Relaxed structures from a DFT study of O on N's site in free-standing monolayer ZrNCl (β)

They can include metastable forms and reference structures, such as a clean host or a free molecule. Learned potentials proposed many of the starting structures, and made any amorphous part.

A slab (Cl54N53OZr54, charge +2, net moment 1 μB), relaxed in r2SCAN+rVV10:
162
Lattice="16.2167 9.3627 0 -16.2167 9.3627 0 0 0 22" pbc="T T F"
Cl -3.589 2.081 7.906
Cl 0.009 2.079 7.886
Cl 3.595 2.078 7.886
Cl -9.013 5.208 7.902
Cl -5.402 5.2 7.902
Cl -1.792 5.19 7.906
Cl 1.803 5.172 7.915
Cl 5.397 5.188 7.906
Cl 9.004 5.199 7.9
Cl -14.413 8.333 7.885
Cl -10.837 8.338 7.915
Cl -7.214 8.323 7.902
Cl -3.602 8.319 7.9
Cl 0.003 8.315 7.901
Cl 3.601 8.316 7.901
Cl 7.205 8.32 7.899
Cl 10.817 8.324 7.9
Cl 14.439 8.337 7.913
Cl -9.025 11.441 7.907
Cl -5.41 11.443 7.899
Cl -1.8 11.446 7.899
Cl 1.802 11.448 7.9
Cl 5.404 11.446 7.899
Cl 9.013 11.444 7.9
Cl -3.601 14.569 7.9
Cl 0.006 14.578 7.906
Cl 3.599 14.578 7.907
Zr 1.801 1.041 9.616
Zr -1.799 1.041 9.696
Zr -7.207 4.161 9.688
Zr -3.603 4.161 9.691
Zr 0 4.158 9.698
Zr 3.602 4.159 9.696
Zr 7.206 4.161 9.691
Zr -12.615 7.285 9.697
Zr -9.008 7.282 9.692
Zr -5.405 7.282 9.688
Zr -1.802 7.282 9.688
Zr 1.802 7.282 9.689
Zr 5.406 7.282 9.687
Zr 9.009 7.282 9.686
Zr 12.612 7.282 9.689
Zr -10.814 10.404 9.698
Zr -7.208 10.403 9.689
Zr -3.604 10.403 9.686
Zr 0 10.404 9.686
Zr 3.603 10.404 9.686
Zr 7.207 10.404 9.685
Zr 10.811 10.403 9.688
Zr -5.406 13.524 9.686
Zr -1.802 13.524 9.687
Zr 1.802 13.525 9.69
Zr 5.405 13.524 9.688
Zr 0.001 16.648 9.696
N 5.405 9.363 10.15
N 0.039 0.024 10.177
N -5.403 3.121 10.153
N -1.793 3.116 10.162
N 1.8 3.073 10.18
N 5.395 3.116 10.163
N -10.816 6.246 10.155
N -7.207 6.242 10.153
N -3.602 6.24 10.153
N 0.001 6.235 10.154
N 3.604 6.236 10.153
N 7.206 6.239 10.152
N 10.811 6.242 10.151
N -12.655 9.387 10.181
N -9.015 9.366 10.155
N -5.406 9.363 10.151
N -1.801 9.363 10.15
N 1.802 9.363 10.151
N 9.009 9.362 10.15
N 12.618 9.365 10.153
N -7.211 12.484 10.152
N -3.604 12.484 10.15
N 0.002 12.486 10.152
N 3.602 12.486 10.152
N 7.208 12.485 10.151
N -1.797 15.608 10.153
N 1.802 15.616 10.161
O 1.801 1.04 11.882
N -7.206 4.16 11.861
N -3.599 4.159 11.862
N 0.012 4.164 11.87
N 3.59 4.164 11.868
N 7.202 4.158 11.862
N -12.605 7.291 11.869
N -9.007 7.281 11.863
N -5.404 7.282 11.861
N -1.802 7.284 11.861
N 1.803 7.285 11.861
N 5.406 7.284 11.86
N 9.008 7.282 11.859
N 12.611 7.282 11.861
N -10.816 10.391 11.869
N -7.206 10.403 11.861
N -3.604 10.404 11.859
N 0 10.405 11.859
N 3.604 10.405 11.859
N 7.207 10.403 11.859
N 10.81 10.402 11.86
N 14.419 10.392 11.867
N -5.407 13.523 11.859
N -1.803 13.524 11.86
N 1.802 13.53 11.862
N 5.407 13.523 11.861
N -0.008 16.656 11.867
Zr -5.406 3.121 12.325
Zr -1.805 3.124 12.328
Zr 5.409 3.123 12.328
Zr 1.803 3.161 12.331
Zr -7.203 6.24 12.325
Zr -3.604 6.243 12.325
Zr 7.208 6.243 12.324
Zr 10.808 6.24 12.323
Zr -0.002 6.254 12.325
Zr 3.606 6.255 12.324
Zr -12.579 9.342 12.331
Zr 16.182 9.344 12.33
Zr -8.997 9.359 12.326
Zr -5.403 9.363 12.324
Zr -1.802 9.366 12.324
Zr 1.802 9.368 12.323
Zr 5.406 9.366 12.323
Zr 9.007 9.362 12.323
Zr 12.601 9.36 12.324
Zr -7.206 12.484 12.324
Zr -3.606 12.483 12.323
Zr -0.001 12.483 12.323
Zr 3.604 12.483 12.324
Zr 7.209 12.482 12.324
Zr -1.811 15.597 12.324
Zr 1.801 15.6 12.327
Zr 5.415 15.596 12.326
Cl -3.595 2.078 14.111
Cl 0.036 2.057 14.091
Cl 3.567 2.06 14.09
Cl -9.009 5.201 14.114
Cl -5.402 5.2 14.112
Cl -1.796 5.196 14.113
Cl 1.8 5.198 14.114
Cl 5.398 5.195 14.111
Cl 9.007 5.201 14.111
Cl -10.815 8.323 14.115
Cl -7.207 8.323 14.114
Cl -3.603 8.323 14.112
Cl 0.001 8.321 14.112
Cl 3.604 8.321 14.112
Cl 7.207 8.321 14.111
Cl 10.811 8.322 14.112
Cl 14.419 8.327 14.113
Cl -14.414 8.362 14.09
Cl -9.02 11.441 14.113
Cl -5.406 11.444 14.112
Cl -1.801 11.445 14.112
Cl 1.802 11.445 14.111
Cl 5.404 11.443 14.112
Cl 9.009 11.443 14.112
Cl -3.604 14.564 14.112
Cl 0.003 14.574 14.111
Cl 3.6 14.574 14.112

A slab (Cl54N53OZr54, charge +1), relaxed in r2SCAN+rVV10:
162
Lattice="16.2167 9.3627 0 -16.2167 9.3627 0 0 0 22" pbc="T T F"
Cl -3.588 2.079 7.902
Cl 0.008 2.075 7.88
Cl 3.594 2.074 7.881
Cl -9.016 5.209 7.898
Cl -5.403 5.2 7.897
Cl -1.793 5.189 7.902
Cl 1.801 5.171 7.911
Cl 5.396 5.188 7.903
Cl 9.006 5.2 7.897
Cl -14.415 8.332 7.881
Cl -10.838 8.338 7.911
Cl -7.217 8.325 7.898
Cl -3.603 8.32 7.896
Cl 0.003 8.314 7.899
Cl 3.601 8.314 7.899
Cl 7.206 8.319 7.896
Cl 10.82 8.325 7.898
Cl 14.441 8.337 7.911
Cl -9.026 11.443 7.902
Cl -5.409 11.445 7.896
Cl -1.799 11.447 7.896
Cl 1.802 11.447 7.898
Cl 5.402 11.446 7.896
Cl 9.013 11.444 7.896
Cl -3.597 14.572 7.898
Cl 0.007 14.579 7.902
Cl 3.596 14.579 7.902
Zr 1.802 1.04 9.618
Zr -1.8 1.041 9.701
Zr -7.208 4.161 9.691
Zr -3.604 4.162 9.693
Zr 0.001 4.159 9.701
Zr 3.603 4.159 9.701
Zr 7.207 4.162 9.694
Zr -12.615 7.284 9.701
Zr -9.009 7.282 9.695
Zr -5.406 7.282 9.691
Zr -1.803 7.283 9.692
Zr 1.802 7.284 9.696
Zr 5.406 7.283 9.693
Zr 9.009 7.282 9.692
Zr 12.612 7.282 9.695
Zr -10.814 10.403 9.701
Zr -7.207 10.404 9.692
Zr -3.604 10.403 9.69
Zr 0 10.404 9.692
Zr 3.603 10.403 9.692
Zr 7.207 10.403 9.69
Zr 10.81 10.404 9.692
Zr -5.406 13.524 9.691
Zr -1.802 13.524 9.692
Zr 1.802 13.524 9.694
Zr 5.405 13.523 9.692
Zr 0.001 16.647 9.701
N -7.209 6.243 10.149
N -5.407 9.363 10.148
N -1.801 9.362 10.149
N 5.404 9.362 10.149
N 9.01 9.363 10.149
N -3.603 12.485 10.149
N 7.207 12.485 10.148
N 0.043 0.025 10.18
N -5.402 3.121 10.15
N -1.791 3.115 10.161
N 1.801 3.071 10.18
N 5.394 3.115 10.161
N -10.819 6.247 10.154
N -3.602 6.239 10.15
N 0.001 6.233 10.154
N 3.603 6.233 10.155
N 7.206 6.238 10.151
N 10.813 6.243 10.15
N -12.657 9.388 10.18
N -9.018 9.367 10.154
N 1.802 9.361 10.151
N 12.621 9.367 10.154
N -7.212 12.485 10.151
N 0.002 12.487 10.151
N 3.601 12.487 10.151
N -1.795 15.61 10.154
N 1.802 15.618 10.161
O 1.802 1.041 11.886
N -7.205 4.16 11.859
N -3.596 4.157 11.862
N 0.015 4.162 11.87
N 3.588 4.162 11.871
N 7.199 4.157 11.863
N -12.605 7.295 11.87
N -9.008 7.281 11.862
N -5.403 7.281 11.859
N -1.801 7.283 11.861
N 1.802 7.284 11.864
N 5.404 7.283 11.861
N 9.007 7.281 11.86
N 12.612 7.282 11.863
N -10.818 10.39 11.87
N -7.208 10.402 11.861
N -3.604 10.403 11.859
N 0 10.406 11.86
N 3.603 10.406 11.86
N 7.207 10.403 11.859
N 10.811 10.402 11.86
N 14.421 10.39 11.87
N -5.408 13.523 11.86
N -1.803 13.525 11.861
N 1.802 13.533 11.863
N 5.407 13.525 11.86
N -0.008 16.658 11.87
Zr -5.407 3.121 12.318
Zr -1.807 3.124 12.323
Zr 5.41 3.123 12.324
Zr 1.801 3.161 12.33
Zr -7.202 6.239 12.318
Zr -3.604 6.243 12.318
Zr 7.207 6.243 12.319
Zr 10.806 6.239 12.318
Zr -0.003 6.256 12.321
Zr 3.606 6.256 12.321
Zr -12.578 9.343 12.331
Zr 16.182 9.343 12.33
Zr -8.996 9.358 12.321
Zr -5.402 9.362 12.317
Zr -1.803 9.366 12.317
Zr 1.802 9.369 12.319
Zr 5.406 9.367 12.318
Zr 9.006 9.362 12.317
Zr 12.6 9.358 12.321
Zr -7.206 12.483 12.318
Zr -3.606 12.482 12.317
Zr -0.002 12.483 12.319
Zr 3.605 12.484 12.318
Zr 7.21 12.482 12.317
Zr -1.813 15.596 12.321
Zr 1.802 15.6 12.324
Zr 5.417 15.596 12.321
Cl -3.593 2.078 14.114
Cl 0.035 2.061 14.098
Cl 3.567 2.058 14.098
Cl -9.007 5.202 14.115
Cl -5.401 5.199 14.113
Cl -1.795 5.193 14.115
Cl 1.801 5.197 14.12
Cl 5.397 5.193 14.115
Cl 9.004 5.198 14.114
Cl -10.815 8.325 14.119
Cl -7.206 8.32 14.115
Cl -3.602 8.321 14.113
Cl 0 8.325 14.116
Cl 3.603 8.325 14.116
Cl 7.206 8.321 14.114
Cl 10.81 8.321 14.116
Cl 14.419 8.325 14.119
Cl -14.414 8.365 14.098
Cl -9.021 11.439 14.115
Cl -5.408 11.442 14.114
Cl -1.802 11.446 14.114
Cl 5.406 11.447 14.114
Cl 9.012 11.443 14.113
Cl 1.802 11.451 14.114
Cl -3.606 14.564 14.116
Cl 0.001 14.576 14.115
Cl 3.602 14.576 14.115

A slab (Cl54N53OZr54, net moment 1 μB), relaxed in r2SCAN+rVV10:
162
Lattice="16.2167 9.3627 0 -16.2167 9.3627 0 0 0 22" pbc="T T F"
Cl -3.589 2.077 7.898
Cl 0.008 2.072 7.876
Cl -9.016 5.207 7.893
Cl -5.403 5.199 7.893
Cl -1.795 5.188 7.895
Cl 1.801 5.172 7.905
Cl 5.397 5.189 7.897
Cl 9.007 5.201 7.89
Cl -14.416 8.332 7.876
Cl -10.837 8.336 7.906
Cl -7.217 8.324 7.891
Cl -3.604 8.319 7.891
Cl 0.002 8.315 7.894
Cl 3.601 8.314 7.891
Cl 7.207 8.319 7.891
Cl 10.82 8.324 7.894
Cl 14.439 8.337 7.904
Cl -12.62 11.435 7.872
Cl -9.024 11.442 7.897
Cl -5.409 11.445 7.892
Cl -1.8 11.446 7.889
Cl 1.801 11.447 7.892
Cl 5.402 11.446 7.892
Cl 9.012 11.444 7.889
Cl -3.598 14.572 7.893
Cl 0.006 14.579 7.898
Cl 3.596 14.578 7.895
Zr -14.411 10.403 9.624
Zr -3.602 4.161 9.7
Zr -0.002 4.162 9.707
Zr 3.602 4.157 9.706
Zr 7.21 4.162 9.7
Zr -9.006 7.281 9.7
Zr -5.407 7.283 9.697
Zr -1.804 7.28 9.698
Zr 1.804 7.284 9.701
Zr 5.405 7.284 9.698
Zr 9.008 7.28 9.697
Zr 12.614 7.282 9.701
Zr -10.814 10.405 9.705
Zr -7.208 10.401 9.698
Zr -3.602 10.403 9.696
Zr -0.002 10.405 9.697
Zr 3.602 10.401 9.697
Zr 7.209 10.403 9.696
Zr 10.808 10.405 9.698
Zr 14.415 10.4 9.707
Zr -5.407 13.526 9.697
Zr -1.803 13.521 9.698
Zr 1.803 13.524 9.7
Zr 5.403 13.525 9.698
Zr 9.008 13.521 9.697
Zr -0.001 16.649 9.707
Zr 3.601 16.642 9.706
N -5.399 3.125 10.149
N -7.207 6.237 10.148
N -3.608 6.238 10.149
N 7.201 6.239 10.149
N 10.815 6.247 10.149
N -5.404 9.366 10.147
N -1.8 9.357 10.147
N 1.796 9.362 10.148
N 5.407 9.366 10.147
N 9.011 9.357 10.147
N -7.209 12.48 10.149
N -3.609 12.485 10.147
N 0.004 12.491 10.149
N 3.603 12.482 10.149
N 7.202 12.485 10.147
N 0.046 0.03 10.177
N -1.789 3.108 10.158
N 1.794 3.073 10.175
N 5.398 3.119 10.157
N 0.004 6.239 10.151
N 3.605 6.228 10.152
N -10.814 6.25 10.151
N -12.652 9.379 10.175
N -9.022 9.366 10.151
N 12.614 9.367 10.152
N -1.793 15.604 10.152
N 1.795 15.617 10.158
O 1.798 1.039 11.889
N -7.204 4.164 11.864
N -3.603 4.156 11.867
N 0.018 4.158 11.875
N 3.591 4.167 11.874
N 7.194 4.156 11.866
N -12.602 7.299 11.874
N -9.013 7.28 11.867
N -5.401 7.276 11.863
N -1.8 7.288 11.865
N 1.796 7.283 11.867
N 5.408 7.279 11.865
N 9.009 7.285 11.864
N 12.606 7.28 11.867
N -10.814 10.384 11.873
N -7.205 10.407 11.864
N -3.61 10.403 11.863
N 0.002 10.401 11.864
N 3.605 10.41 11.864
N 7.202 10.402 11.863
N 10.813 10.397 11.865
N 14.423 10.395 11.875
N -5.405 13.518 11.864
N -1.802 13.529 11.865
N 1.795 13.531 11.867
N 5.41 13.519 11.865
N -0.005 16.652 11.875
Zr -1.808 3.126 12.32
Zr 1.805 3.159 12.326
Zr -7.204 6.241 12.314
Zr -3.602 6.242 12.314
Zr 7.21 6.242 12.315
Zr 10.804 6.237 12.315
Zr -0.005 6.253 12.317
Zr 3.605 6.258 12.317
Zr -12.58 9.345 12.325
Zr 16.18 9.34 12.327
Zr -8.994 9.357 12.317
Zr -5.405 9.359 12.314
Zr -1.805 9.368 12.314
Zr 1.804 9.368 12.315
Zr 5.404 9.364 12.314
Zr 9.005 9.364 12.314
Zr 12.602 9.357 12.317
Zr -10.809 12.483 12.319
Zr -7.208 12.485 12.314
Zr -3.605 12.481 12.314
Zr -0.004 12.481 12.315
Zr 3.604 12.486 12.315
Zr 7.212 12.481 12.314
Zr 10.808 12.481 12.315
Zr -1.814 15.598 12.317
Zr 1.805 15.599 12.32
Zr 5.415 15.593 12.317
Cl -3.593 2.077 14.122
Cl 0.036 2.059 14.104
Cl -9.008 5.201 14.122
Cl -5.403 5.199 14.119
Cl -1.795 5.193 14.124
Cl 1.803 5.195 14.126
Cl 5.397 5.193 14.121
Cl 9.004 5.199 14.123
Cl -10.815 8.325 14.124
Cl -7.207 8.321 14.124
Cl -3.604 8.321 14.121
Cl -0.001 8.324 14.122
Cl 3.604 8.325 14.125
Cl 7.206 8.321 14.121
Cl 10.811 8.321 14.122
Cl 14.42 8.325 14.128
Cl -14.415 8.363 14.106
Cl -12.646 11.42 14.109
Cl -9.02 11.439 14.122
Cl -5.408 11.442 14.119
Cl -1.803 11.446 14.123
Cl 1.801 11.449 14.121
Cl 5.406 11.446 14.12
Cl 9.011 11.443 14.123
Cl -3.606 14.564 14.123
Cl 0.001 14.575 14.121
Cl 3.601 14.575 14.124

A slab (Cl54N53OZr54, charge +1), relaxed in HSE06:
162
Lattice="16.2183 9.3637 0 -16.2183 9.3637 0 0 0 22" pbc="T T F"
Cl -3.587 2.079 7.917
Cl 0.011 2.073 7.896
Cl 3.593 2.072 7.896
Cl -9.018 5.21 7.912
Cl -5.404 5.2 7.912
Cl -1.793 5.187 7.917
Cl 1.801 5.169 7.925
Cl 5.397 5.187 7.916
Cl 9.008 5.2 7.911
Cl -14.416 8.336 7.896
Cl -10.841 8.34 7.926
Cl -7.219 8.326 7.913
Cl -3.604 8.319 7.91
Cl 0.002 8.314 7.912
Cl 3.601 8.314 7.912
Cl 7.208 8.319 7.91
Cl 10.823 8.326 7.912
Cl 14.444 8.339 7.926
Cl -9.028 11.443 7.917
Cl -5.41 11.446 7.91
Cl -1.799 11.448 7.91
Cl 1.802 11.449 7.911
Cl 5.403 11.448 7.91
Cl 9.014 11.446 7.91
Cl -3.596 14.574 7.912
Cl 0.008 14.582 7.916
Cl 3.596 14.582 7.916
Zr 1.802 1.04 9.631
Zr -1.801 1.041 9.712
Zr -7.208 4.162 9.703
Zr -3.605 4.162 9.705
Zr 0 4.16 9.712
Zr 3.604 4.16 9.712
Zr 7.209 4.162 9.705
Zr -12.616 7.284 9.712
Zr -9.01 7.282 9.707
Zr -5.406 7.283 9.703
Zr -1.803 7.283 9.704
Zr 1.802 7.284 9.706
Zr 5.407 7.283 9.703
Zr 9.01 7.283 9.702
Zr 12.614 7.282 9.706
Zr -10.814 10.404 9.712
Zr -7.208 10.405 9.704
Zr -3.604 10.404 9.701
Zr 0 10.404 9.702
Zr 3.604 10.405 9.702
Zr 7.208 10.404 9.701
Zr 10.812 10.405 9.703
Zr -5.406 13.525 9.702
Zr -1.802 13.525 9.703
Zr 1.802 13.525 9.705
Zr 5.406 13.525 9.703
Zr 0.001 16.648 9.712
N 0.043 0.025 10.184
N -5.402 3.122 10.154
N -1.791 3.115 10.165
N 1.802 3.071 10.184
N 5.394 3.114 10.165
N -10.82 6.247 10.157
N -7.21 6.243 10.154
N -3.603 6.239 10.154
N 0 6.234 10.157
N 3.604 6.234 10.157
N 7.207 6.239 10.154
N 10.814 6.243 10.153
N -12.657 9.388 10.184
N -9.018 9.367 10.158
N -5.408 9.363 10.152
N -1.801 9.363 10.152
N 1.802 9.362 10.153
N 5.405 9.363 10.152
N 9.012 9.363 10.152
N 12.622 9.367 10.157
N -7.212 12.485 10.154
N -3.604 12.486 10.152
N 0.002 12.488 10.154
N 3.601 12.488 10.154
N 7.208 12.486 10.152
N -1.795 15.611 10.157
N 1.802 15.62 10.165
O 1.802 1.04 11.881
N -7.206 4.16 11.854
N -3.596 4.157 11.857
N 0.015 4.163 11.865
N 3.589 4.163 11.865
N 7.2 4.157 11.857
N -12.606 7.296 11.865
N -9.009 7.282 11.858
N -5.404 7.281 11.854
N -1.801 7.283 11.855
N 1.802 7.284 11.857
N 5.405 7.284 11.855
N 9.008 7.281 11.854
N 12.613 7.282 11.857
N -10.819 10.39 11.865
N -7.208 10.403 11.855
N -3.604 10.404 11.853
N 0 10.407 11.854
N 3.604 10.407 11.854
N 7.208 10.404 11.853
N 10.812 10.403 11.855
N 14.423 10.39 11.865
N -5.408 13.524 11.854
N -1.803 13.526 11.855
N 1.802 13.535 11.857
N 5.407 13.526 11.855
N -0.009 16.659 11.865
Zr -5.408 3.12 12.305
Zr -1.807 3.124 12.311
Zr 5.411 3.124 12.311
Zr 1.802 3.164 12.319
Zr -7.203 6.24 12.305
Zr -3.604 6.244 12.305
Zr 7.208 6.244 12.305
Zr 10.808 6.24 12.305
Zr -0.003 6.256 12.308
Zr 3.607 6.257 12.307
Zr -12.577 9.342 12.319
Zr 16.181 9.342 12.319
Zr -8.997 9.359 12.308
Zr -5.403 9.363 12.304
Zr -1.803 9.367 12.304
Zr 1.802 9.37 12.305
Zr 5.407 9.367 12.303
Zr 9.007 9.363 12.303
Zr 12.601 9.359 12.308
Zr -7.207 12.484 12.305
Zr -3.607 12.483 12.304
Zr -0.001 12.484 12.305
Zr 3.605 12.485 12.305
Zr 7.211 12.483 12.304
Zr -1.813 15.597 12.308
Zr 1.802 15.601 12.311
Zr 5.417 15.597 12.308
Cl -3.592 2.077 14.099
Cl 0.037 2.059 14.082
Cl 3.567 2.058 14.082
Cl -9.009 5.203 14.099
Cl -5.401 5.199 14.097
Cl -1.794 5.193 14.099
Cl 1.802 5.196 14.104
Cl 5.397 5.193 14.099
Cl 9.005 5.199 14.097
Cl -10.818 8.327 14.104
Cl -7.208 8.322 14.1
Cl -3.603 8.322 14.097
Cl 0 8.325 14.099
Cl 3.604 8.325 14.099
Cl 7.207 8.322 14.097
Cl 10.812 8.322 14.099
Cl 14.421 8.326 14.104
Cl -14.416 8.366 14.082
Cl -9.023 11.44 14.099
Cl -5.409 11.444 14.097
Cl -1.802 11.448 14.097
Cl 5.406 11.448 14.097
Cl 9.013 11.444 14.097
Cl 1.802 11.451 14.097
Cl -3.605 14.566 14.099
Cl 0.002 14.579 14.099
Cl 3.601 14.578 14.099

A slab (Cl54N53OZr54, net moment 1 μB), relaxed in HSE06:
162
Lattice="16.2183 9.3637 0 -16.2183 9.3637 0 0 0 22" pbc="T T F"
Cl -3.586 2.081 7.908
Cl 0.014 2.074 7.891
Cl 3.59 2.074 7.892
Cl -9.017 5.209 7.904
Cl -5.403 5.2 7.906
Cl -1.791 5.188 7.911
Cl 1.802 5.17 7.918
Cl 5.395 5.188 7.912
Cl 9.006 5.2 7.906
Cl -14.416 8.338 7.888
Cl -10.84 8.339 7.92
Cl -7.218 8.326 7.906
Cl -3.603 8.32 7.902
Cl 0.004 8.313 7.907
Cl 3.601 8.313 7.907
Cl 7.206 8.319 7.902
Cl 10.821 8.325 7.907
Cl 14.444 8.339 7.92
Cl -9.028 11.444 7.908
Cl -5.41 11.446 7.905
Cl -1.799 11.447 7.905
Cl 1.802 11.447 7.904
Cl 5.403 11.447 7.905
Cl 9.014 11.446 7.905
Cl -3.597 14.573 7.904
Cl 0.008 14.581 7.911
Cl 3.597 14.581 7.911
Zr -14.416 10.401 9.636
Zr -1.803 1.043 9.716
Zr -7.21 4.163 9.708
Zr -3.604 4.16 9.71
Zr 0.004 4.162 9.717
Zr 3.6 4.162 9.717
Zr 7.208 4.16 9.71
Zr -12.617 7.285 9.716
Zr -9.009 7.279 9.711
Zr -5.403 7.284 9.707
Zr -1.804 7.285 9.708
Zr 1.802 7.281 9.712
Zr 5.409 7.285 9.709
Zr 9.007 7.284 9.708
Zr -10.811 10.406 9.717
Zr -7.21 10.406 9.708
Zr -3.604 10.402 9.706
Zr 0.002 10.405 9.708
Zr 3.602 10.405 9.708
Zr 7.208 10.402 9.707
Zr 10.813 10.406 9.708
Zr -5.405 13.527 9.707
Zr -1.804 13.526 9.708
Zr 1.802 13.522 9.711
Zr 5.408 13.526 9.709
Zr -3.606 16.643 9.711
Zr 0.003 16.649 9.716
N -5.411 9.366 10.149
N -1.797 9.366 10.149
N 5.401 9.366 10.15
N 9.015 9.366 10.149
N -3.604 12.481 10.149
N 7.207 12.481 10.15
N 0.035 0.028 10.178
N -5.407 3.125 10.151
N -1.785 3.118 10.161
N 1.802 3.065 10.18
N 5.389 3.119 10.161
N -10.823 6.25 10.154
N -7.204 6.246 10.151
N -3.602 6.234 10.151
N -0.004 6.238 10.155
N 3.609 6.238 10.155
N 7.206 6.234 10.151
N 10.808 6.246 10.151
N -12.649 9.392 10.178
N -9.017 9.361 10.154
N 1.802 9.357 10.152
N 12.62 9.361 10.153
N -7.208 12.488 10.151
N -0.002 12.49 10.151
N 3.607 12.49 10.152
N -1.791 15.613 10.154
N 1.802 15.613 10.161
O 1.802 1.045 11.882
N -7.201 4.158 11.857
N -3.597 4.164 11.86
N 0.01 4.16 11.869
N 3.594 4.16 11.869
N 7.2 4.164 11.86
N -12.6 7.292 11.867
N -9.008 7.287 11.861
N -5.408 7.279 11.857
N -1.796 7.282 11.859
N 1.802 7.29 11.861
N 5.401 7.281 11.859
N 9.012 7.279 11.858
N 12.612 7.287 11.86
N -10.823 10.387 11.868
N -7.202 10.4 11.858
N -3.604 10.41 11.856
N -0.004 10.404 11.858
N 3.609 10.404 11.858
N 7.207 10.409 11.857
N 10.806 10.4 11.858
N 14.427 10.387 11.867
N -5.414 13.521 11.857
N -1.799 13.523 11.858
N 1.802 13.54 11.86
N 5.403 13.522 11.859
N -0.014 16.656 11.867
Zr -5.404 3.119 12.3
Zr -1.809 3.122 12.305
Zr 1.802 3.166 12.314
Zr -7.205 6.239 12.3
Zr -3.603 6.247 12.3
Zr 7.208 6.247 12.301
Zr 0 6.255 12.303
Zr 3.604 6.255 12.303
Zr -12.582 9.342 12.312
Zr -8.997 9.362 12.302
Zr -5.401 9.362 12.299
Zr -1.805 9.366 12.3
Zr 1.802 9.372 12.301
Zr 5.409 9.366 12.3
Zr 9.004 9.361 12.3
Zr 12.601 9.362 12.302
Zr -10.805 12.486 12.305
Zr -7.21 12.483 12.3
Zr -3.607 12.485 12.299
Zr 0.001 12.483 12.301
Zr 3.603 12.483 12.301
Zr 7.211 12.485 12.3
Zr -5.409 15.602 12.3
Zr -1.815 15.596 12.302
Zr 1.802 15.604 12.305
Zr 5.419 15.596 12.303
Zr -0.033 18.705 12.312
Cl -3.591 2.077 14.107
Cl 0.039 2.059 14.084
Cl 3.565 2.06 14.084
Cl -9.009 5.202 14.108
Cl -5.401 5.199 14.103
Cl -1.792 5.193 14.104
Cl 1.802 5.196 14.112
Cl 5.396 5.193 14.104
Cl 9.004 5.199 14.103
Cl -10.819 8.327 14.108
Cl -7.208 8.323 14.105
Cl -3.602 8.322 14.106
Cl 0.002 8.323 14.105
Cl 3.603 8.323 14.106
Cl 7.206 8.321 14.106
Cl 10.812 8.322 14.105
Cl 14.423 8.327 14.108
Cl -14.416 8.366 14.089
Cl -9.023 11.441 14.107
Cl -5.409 11.444 14.103
Cl -1.801 11.447 14.103
Cl 5.405 11.447 14.104
Cl 9.013 11.444 14.103
Cl 1.802 11.451 14.106
Cl -3.605 14.566 14.108
Cl 0.003 14.579 14.104
Cl 3.601 14.579 14.104
